Relaxed surfaces of Ga2Hf5N3 (R-3m)

Miller indices refer to the conventional cell with roughly a = 3.2 Å, c = 49.8 Å. A slab's termination, or an adsorbate's site, needn't be the most stable one. Unless it was free, the lattice is the bulk crystal's, which may come from another functional.

A (01-12) slab (8 Ga, 20 Hf and 12 N atoms), relaxed in r2SCAN:
40
Lattice="3.1903 0 0 0 16.6632 0 0 0 27.6677" pbc="T T F"
Ga 0 4.705 7.82
Hf 1.595 2.391 8.331
Hf 1.595 6.879 8.782
N 0 0.98 8.878
N 0 8.119 9.632
Hf 1.595 16.422 9.833
Ga 1.595 4.48 10.291
N 0 14.943 10.48
Hf 1.595 9.156 10.766
Hf 0 2.218 10.919
Hf 1.595 13.633 11.276
Hf 0 6.566 11.412
N 1.595 0.764 11.693
Ga 0 11.307 11.813
N 1.595 7.756 12.458
Hf 0 16.069 12.531
Ga 0 4.176 12.97
N 1.595 14.618 13.165
Hf 0 8.882 13.534
Hf 1.595 1.895 13.616
Hf 1.595 6.254 14.133
Hf 0 13.242 14.052
N 0 0.519 14.502
Ga 1.595 10.961 14.698
Hf 1.595 15.731 15.137
N 0 7.38 15.21
Ga 1.595 3.83 15.854
N 0 14.372 15.975
Hf 1.595 8.57 16.255
Hf 0 1.504 16.392
Hf 1.595 12.918 16.749
Hf 0 5.98 16.901
N 1.595 0.193 17.188
Ga 0 10.656 17.377
Hf 0 15.378 17.835
N 1.595 7.017 18.036
N 1.595 14.156 18.789
Hf 0 8.258 18.885
Hf 0 12.745 19.337
Ga 1.595 10.431 19.847

A (01-15) slab (16 Ga, 40 Hf and 24 N atoms), relaxed in r2SCAN:
80
Lattice="3.1903 0 0 0 34.3787 0 0 0 25.7359" pbc="T T F"
Ga 0 4.474 7.838
Ga 1.595 21.604 7.848
N 0 25.593 7.829
Hf 1.595 2.114 7.916
Hf 0 19.261 7.894
N 0 0.646 8.24
N 1.595 17.79 8.225
Hf 1.595 26.452 8.741
Hf 0 9.243 8.839
Hf 0 23.814 8.847
Hf 1.595 6.634 8.961
Hf 0 16.435 8.979
Hf 1.595 33.662 8.988
N 1.595 14.882 9.409
N 0 32.112 9.403
Hf 0 13.476 10.005
Hf 1.595 30.698 9.989
N 1.595 24.739 10.137
Ga 1.595 3.951 10.178
N 0 7.554 10.226
Ga 0 21.102 10.181
Ga 0 28.354 10.236
Ga 1.595 11.114 10.273
Hf 0 1.574 10.433
Hf 1.595 18.74 10.409
N 0 17.163 10.957
N 1.595 34.375 10.978
Hf 1.595 8.477 11.464
Hf 0 25.664 11.457
Hf 0 5.816 11.619
Hf 1.595 15.697 11.598
Hf 1.595 22.981 11.59
Hf 0 32.906 11.599
N 0 14.176 12.024
N 1.595 31.378 12.015
Hf 1.595 12.689 12.713
Hf 0 29.873 12.684
Ga 0 3.17 12.793
Ga 1.595 20.352 12.766
N 0 23.922 12.833
N 1.595 6.756 12.902
Ga 1.595 27.508 12.943
Ga 0 10.326 12.97
Hf 0 17.989 13.023
Hf 1.595 0.805 13.052
N 1.595 16.502 13.712
N 0 33.679 13.721
Hf 0 7.697 14.146
Hf 0 14.981 14.138
Hf 1.595 24.863 14.117
Hf 1.595 32.15 14.136
Hf 1.595 5.014 14.279
Hf 0 22.201 14.272
N 1.595 13.515 14.778
N 0 30.682 14.758
Hf 0 11.938 15.327
Hf 1.595 29.104 15.303
Ga 1.595 2.324 15.5
Ga 0 19.564 15.463
N 1.595 23.124 15.51
N 0 5.939 15.599
Ga 1.595 9.576 15.555
Ga 0 26.727 15.558
Hf 1.595 17.202 15.731
Hf 0 34.359 15.747
N 0 15.796 16.327
N 1.595 32.945 16.333
Hf 0 31.395 16.748
Hf 1.595 14.243 16.757
Hf 0 24.044 16.775
Hf 1.595 6.864 16.889
Hf 1.595 21.435 16.897
Hf 0 4.226 16.995
N 0 12.888 17.511
N 1.595 30.032 17.496
Hf 1.595 11.417 17.842
Hf 0 28.564 17.82
N 1.595 5.085 17.907
Ga 0 9.074 17.888
Ga 1.595 26.204 17.897

A (10-11) slab (8 Ga, 20 Hf and 12 N atoms), relaxed in r2SCAN with the first 18 atoms held:
40
Lattice="3.1903 0 0 -1.5951 16.5867 0 0 0 28.2855" pbc="T T F"
N 1.595 8.523 11.905
N 1.595 1.536 12.293
Hf 0 14.228 12.51
Hf 0 9.84 12.754
Ga 0 5.103 13.017
Hf 0 0.307 13.284
Ga 1.595 12.098 13.551
Hf 1.595 7.361 13.814
Hf 1.595 2.972 14.058
N 0 15.665 14.275
N 0 8.677 14.663
N 0 1.689 15.052
Hf 1.595 14.382 15.268
Hf 1.595 9.993 15.512
Ga 1.595 5.256 15.776
Hf 1.595 0.46 16.042
Ga 0 12.251 16.309
Hf 0 7.514 16.573
Ga 0 4.772 7.829
Hf 1.595 7.074 8.419
Hf 1.595 2.572 8.71
N 0 8.44 9.038
N 0 1.271 9.493
Hf 1.595 9.621 10.016
Ga 1.595 4.953 10.293
Hf 1.595 0.207 10.612
Ga 0 11.969 10.866
Hf 0 7.193 11.066
Hf 0 2.829 11.302
N 1.595 15.496 11.558
Hf 0 3.047 16.787
N 1.595 15.82 17.018
N 1.595 8.721 17.513
N 1.595 1.913 17.83
Hf 0 14.506 18.053
Hf 0 10.081 18.158
Hf 0 0.559 18.701
Ga 1.595 12.275 18.976
N 0 16.084 19.847
Hf 1.595 14.815 20.552

A (01-18) slab (10 Ga, 25 Hf and 15 N atoms), relaxed in r2SCAN:
50
Lattice="3.1903 0 0 0 18.126 0 0 0 27.433" pbc="T T F"
Hf 0 8.602 7.629
Hf 0 0.705 8.136
N 1.595 17.34 8.244
Ga 1.595 3.043 8.412
N 0 7.01 8.83
Hf 0 15.879 8.772
N 1.595 14.28 8.947
Ga 1.595 10.443 9.118
Hf 0 12.797 9.324
Hf 0 5.074 9.711
Hf 1.595 7.71 10.13
Ga 0 2.176 10.639
Hf 1.595 17.916 10.564
N 0 16.278 10.847
N 1.595 5.723 11.147
Hf 1.595 14.711 11.226
N 0 13.184 11.494
Hf 1.595 11.592 11.82
Ga 0 9.246 11.895
Hf 1.595 3.822 12.307
Hf 0 6.455 12.561
Hf 0 16.758 13.016
Ga 1.595 1.02 13.162
N 1.595 15.189 13.41
N 0 4.571 13.717
Hf 0 13.634 13.717
N 1.595 12.079 14.023
Ga 1.595 8.122 14.271
Hf 0 10.51 14.418
Hf 0 2.687 14.872
Hf 1.595 5.32 15.126
Ga 0 18.022 15.538
Hf 1.595 15.676 15.613
N 0 14.084 15.939
Hf 1.595 12.557 16.207
N 1.595 3.419 16.286
N 0 10.99 16.586
Ga 0 6.966 16.794
Hf 1.595 9.352 16.869
Hf 1.595 1.432 17.303
Hf 0 4.068 17.722
Hf 0 14.471 18.109
Ga 1.595 16.825 18.315
N 1.595 12.988 18.487
N 0 2.132 18.603
Hf 0 11.389 18.661
Ga 1.595 6.099 19.022
N 1.595 9.928 19.189
Hf 0 8.436 19.297
Hf 0 0.54 19.804
